Relaxed surfaces of Zr3NC2 (P-3m1)

Miller indices refer to the conventional cell with roughly a = 3.3 Å, c = 8.1 Å. A slab's termination, or an adsorbate's site, needn't be the most stable one. Unless it was free, the lattice is the bulk crystal's, which may come from another functional.

A (01-12) slab (10 C, 5 N and 15 Zr atoms), relaxed in r2SCAN:
30
Lattice="3.304 0 0 0 9.917 0 0 0 24.4002" pbc="T T F"
C 1.652 4.979 7.513
C 1.652 1.599 7.572
Zr 0 3.312 7.613
Zr 0 6.6 7.627
N 1.652 8.284 7.593
Zr 0 0.009 7.674
C 0 3.277 9.848
C 0 6.642 9.81
N 0 9.914 9.807
Zr 1.652 1.694 9.899
Zr 1.652 4.957 9.896
Zr 1.652 8.226 9.908
N 1.652 1.651 12.2
Zr 0 3.328 12.195
C 1.652 4.92 12.212
Zr 0 6.61 12.2
C 1.652 8.299 12.188
Zr 0 9.891 12.205
Zr 1.652 1.608 14.501
Zr 1.652 4.994 14.493
Zr 1.652 8.262 14.504
C 0 0.026 14.552
N 0 3.306 14.593
C 0 6.577 14.59
Zr 0 3.294 16.726
C 1.652 1.703 16.828
N 1.652 4.935 16.808
Zr 0 6.62 16.774
Zr 0 9.907 16.787
C 1.652 8.24 16.887

A (01-13) slab (24 C, 12 N and 36 Zr atoms), relaxed in r2SCAN:
72
Lattice="6.6079 0 0 -1.652 11.8018 0 0 0 26.7819" pbc="T T F"
N 4.959 11.434 7.644
Zr -0.105 10.063 7.902
Zr 3.41 10.066 7.908
C 1.654 8.521 8.107
C 4.956 8.533 8.184
Zr 0.01 6.908 8.595
Zr 3.295 6.907 8.59
C 1.651 5.278 8.891
C 4.958 5.27 8.871
Zr 0 3.745 9.291
Zr 3.304 3.744 9.304
N 1.676 2.143 9.524
N 4.933 2.145 9.541
Zr 0 0.477 9.594
Zr 3.303 0.559 9.862
C 0.006 10.679 10.037
C 3.299 10.68 10.034
Zr 1.651 9.056 10.441
Zr 4.957 9.016 10.499
C 0.001 7.366 10.776
C 3.302 7.37 10.779
Zr 1.652 5.829 11.148
Zr 4.958 5.816 11.153
N -0.003 4.146 11.39
N 3.307 4.163 11.397
Zr 1.627 2.504 11.817
Zr 4.984 2.496 11.816
C 0.001 0.948 12.049
C 3.303 0.944 12.012
Zr -0.017 11.115 12.375
Zr 3.319 11.114 12.384
C 1.656 9.465 12.734
C 4.952 9.471 12.745
Zr 0.003 7.896 13.044
Zr 3.302 7.895 13.048
N 1.655 6.244 13.394
N 4.953 6.243 13.388
Zr -0.003 4.591 13.738
Zr 3.306 4.592 13.734
C 1.656 3.016 14.036
C 4.952 3.022 14.048
Zr 0.017 1.372 14.407
Zr 3.289 1.373 14.398
C -0.001 11.539 14.733
C 3.305 11.543 14.77
Zr 1.624 9.991 14.966
Zr 4.981 9.983 14.965
N 0.003 8.341 15.392
N 3.3 8.324 15.385
Zr 1.65 6.671 15.629
Zr 4.956 6.658 15.634
C -0.001 5.121 16.006
C 3.305 5.117 16.003
Zr 4.957 3.431 16.341
Zr 1.651 3.471 16.283
C -0.006 1.808 16.745
C 3.309 1.807 16.748
Zr 4.957 0.126 16.92
Zr 1.652 0.208 17.188
N 1.675 10.342 17.241
N 4.932 10.344 17.257
Zr 0 8.742 17.491
Zr 3.304 8.743 17.478
C 1.65 7.217 17.911
C 4.957 7.209 17.891
Zr -0.01 5.579 18.187
Zr 3.313 5.58 18.192
C 1.652 3.954 18.598
C 4.954 3.966 18.675
Zr 0.105 2.424 18.88
Zr 3.198 2.421 18.874
N 1.649 1.053 19.138
